Relaxed crystal structures

Cu2HgS2 (P21/c), no spin, relaxed in r2SCAN:
{"group": "P2_1/c", "cell": {"a": 7.499, "b": 4.249, "c": 7.553, "beta": 123.6}, "sites": [["Hg", "2a", 0, 0, 0], ["Cu", "4e", 0.5459, 0.9436, 0.3673], ["S", "4e", 0.2827, 0.2966, 0.2842]]}

Cu2HgSe2 (P21/c), relaxed in r2SCAN:
{"group": "P2_1/c", "cell": {"a": 7.841, "b": 4.221, "c": 7.83, "beta": 123.36}, "sites": [["Hg", "2a", 0, 0, 0], ["Cu", "4e", 0.5368, 0.9368, 0.367], ["Se", "4e", 0.279, 0.3295, 0.2856]]}

Cu2HgTe2 (P21/c), relaxed in r2SCAN:
{"group": "P2_1/c", "cell": {"a": 8.307, "b": 4.287, "c": 8.218, "beta": 122.37}, "sites": [["Hg", "2a", 0, 0, 0], ["Cu", "4e", 0.5191, 0.9028, 0.3635], ["Te", "4e", 0.2805, 0.3607, 0.2893]]}

Cu2GeP2 (I-42d), no spin, relaxed in r2SCAN:
{"group": "I-42d", "cell": {"a": 6.432, "c": 7.925}, "sites": [["Ge", "4a", 0, 0, 0], ["P", "8d", 0.2092, 0.25, 0.125], ["Cu", "8d", 0.5647, 0.25, 0.125]]}

Cu2SiP2 (I-42d), relaxed in r2SCAN:
{"group": "I-42d", "cell": {"a": 6.304, "c": 7.878}, "sites": [["Si", "4a", 0, 0, 0], ["P", "8d", 0.1978, 0.25, 0.125], ["Cu", "8d", 0.5597, 0.25, 0.125]]}

CuSi2P3 (Cc), no spin, relaxed in r2SCAN:
{"group": "Cc", "cell": {"a": 6.383, "b": 11.104, "c": 6.389, "beta": 109.06}, "sites": [["Cu", "4a", 0.375, 0.0859, 0.125], ["Si", "4a", 0.3804, 0.249, 0.6219], ["Si", "4a", 0.3584, 0.4176, 0.1207], ["P", "4a", 0.0017, 0.0817, -0.0011], ["P", "4a", -0.0074, 0.4168, -0.0021], ["P", "4a", 0.4995, 0.2527, 0.0019]]}
